Relaxed structures from a DFT study of gaseous Ge(OH)(dmap); name: (1-dimethylamino-2-propoxo)(hydroxo)germanium

They can include metastable forms and fragments. An ion may have rearranged or come apart. Learned potentials proposed many of the starting structures.

The neutral form of Ge(OH)(dmap) (5 C, 1 Ge, 13 H, 1 N and 2 O atoms, singlet), relaxed in ωB97X-D3(BJ):
22
pbc="F F F"
Ge -1.495 1.46 -0.107
O -1.458 0.779 -1.82
H -1.853 1.405 -2.435
O -1.743 -0.108 0.797
C -0.774 -1.127 0.699
C -1.357 -2.382 0.058
C 0.442 -0.622 -0.102
N 0.59 0.833 0.092
C 1.464 1.434 -0.921
C 1.041 1.166 1.45
H -0.442 -1.381 1.726
H -1.725 -2.142 -0.952
H -2.202 -2.751 0.658
H -0.602 -3.183 -0.014
H 1.368 -1.148 0.192
H 0.266 -0.779 -1.175
H 2.491 1.033 -0.848
H 1.049 1.219 -1.915
H 1.495 2.523 -0.774
H 2.044 0.749 1.645
H 1.075 2.259 1.563
H 0.328 0.764 2.182

The cation of Ge(OH)(dmap) (5 C, 1 Ge, 13 H, 1 N and 2 O atoms, charge +1, doublet), relaxed in ωB97X-D3(BJ):
22
pbc="F F F"
Ge -1.374 1.343 -0.134
O -1.42 1.789 -1.832
H -2.194 2.277 -2.148
O -1.916 -0.302 0.192
C -0.855 -1.189 0.603
C -1.218 -2.606 0.199
C 0.435 -0.712 -0.072
N 0.554 0.778 0.056
C 1.446 1.348 -0.992
C 1.041 1.165 1.411
H -0.759 -1.134 1.701
H -1.356 -2.675 -0.891
H -2.154 -2.906 0.69
H -0.425 -3.305 0.506
H 1.331 -1.186 0.358
H 0.387 -0.942 -1.146
H 2.458 0.938 -0.864
H 1.056 1.093 -1.985
H 1.475 2.441 -0.887
H 2.055 0.767 1.56
H 1.063 2.26 1.491
H 0.373 0.759 2.182

The anion of Ge(OH)(dmap) (5 C, 1 Ge, 13 H, 1 N and 2 O atoms, charge -1, doublet), relaxed in ωB97X-D3(BJ):
22
pbc="F F F"
Ge -2.288 -1.429 -1.321
O -1.789 0.262 -2.033
H -2.602 0.682 -2.333
O -0.921 -1.452 -0.043
C -0.714 -0.358 0.811
C -1.349 -0.629 2.179
C 0.793 -0.096 0.971
N 1.542 0.383 -0.188
C 1.069 1.665 -0.688
C 1.684 -0.584 -1.27
H -1.181 0.554 0.39
H -0.875 -1.509 2.649
H -2.419 -0.85 2.045
H -1.249 0.234 2.862
H 0.936 0.65 1.778
H 1.261 -1.037 1.311
H 0.088 1.596 -1.198
H 0.99 2.382 0.148
H 1.805 2.067 -1.408
H 0.763 -0.721 -1.863
H 2.494 -0.246 -1.944
H 1.962 -1.564 -0.855

The neutral form of Ge(dmap) (5 C, 1 Ge, 12 H, 1 N and 1 O atoms, doublet), relaxed in ωB97X-D3(BJ):
20
pbc="F F F"
Ge 1.919 0.298 -1.403
O 0.778 1.686 -0.976
C -0.024 1.466 0.153
C -1.108 2.532 0.25
C -0.622 0.062 0.023
N 0.463 -0.905 -0.241
C 0.004 -2.06 -1.024
C 1.104 -1.356 1.004
H 0.593 1.505 1.077
H -0.643 3.526 0.317
H -1.741 2.51 -0.65
H -1.743 2.381 1.139
H -1.201 -0.241 0.915
H -1.292 0.062 -0.849
H -0.42 -1.71 -1.974
H 0.861 -2.712 -1.245
H -0.756 -2.641 -0.47
H 1.437 -0.486 1.585
H 1.989 -1.959 0.759
H 0.403 -1.959 1.61

The cation of Ge(dmap) (5 C, 1 Ge, 12 H, 1 N and 1 O atoms, charge +1, singlet), relaxed in ωB97X-D3(BJ):
20
pbc="F F F"
Ge 1.767 0.276 -1.41
O 0.996 1.636 -0.643
C -0.07 1.439 0.309
C -1.099 2.544 0.173
C -0.655 0.051 0.043
N 0.446 -0.896 -0.282
C -0.042 -2.088 -1.017
C 1.203 -1.305 0.93
H 0.385 1.483 1.314
H -0.63 3.52 0.361
H -1.531 2.551 -0.839
H -1.909 2.404 0.905
H -1.239 -0.323 0.899
H -1.315 0.099 -0.836
H -0.544 -1.771 -1.943
H 0.809 -2.736 -1.27
H -0.754 -2.652 -0.396
H 1.589 -0.418 1.452
H 2.045 -1.948 0.636
H 0.547 -1.865 1.614

The anion of Ge(dmap) (5 C, 1 Ge, 12 H, 1 N and 1 O atoms, charge -1, triplet), relaxed in ωB97X-D3(BJ):
20
pbc="F F F"
Ge 2.037 2.846 -1.033
O 0.701 1.519 -1.261
C -0.191 1.276 -0.221
C -1.441 2.156 -0.347
C -0.607 -0.202 -0.19
N 0.49 -1.16 -0.168
C -0.009 -2.507 -0.028
C 1.512 -0.856 0.814
H 0.275 1.519 0.76
H -1.134 3.213 -0.337
H -1.947 1.956 -1.307
H -2.156 1.985 0.478
H -1.27 -0.347 0.7
H -1.217 -0.414 -1.087
H -0.735 -2.725 -0.828
H 0.819 -3.231 -0.11
H -0.522 -2.684 0.95
H 1.983 0.111 0.585
H 2.296 -1.631 0.774
H 1.114 -0.825 1.857
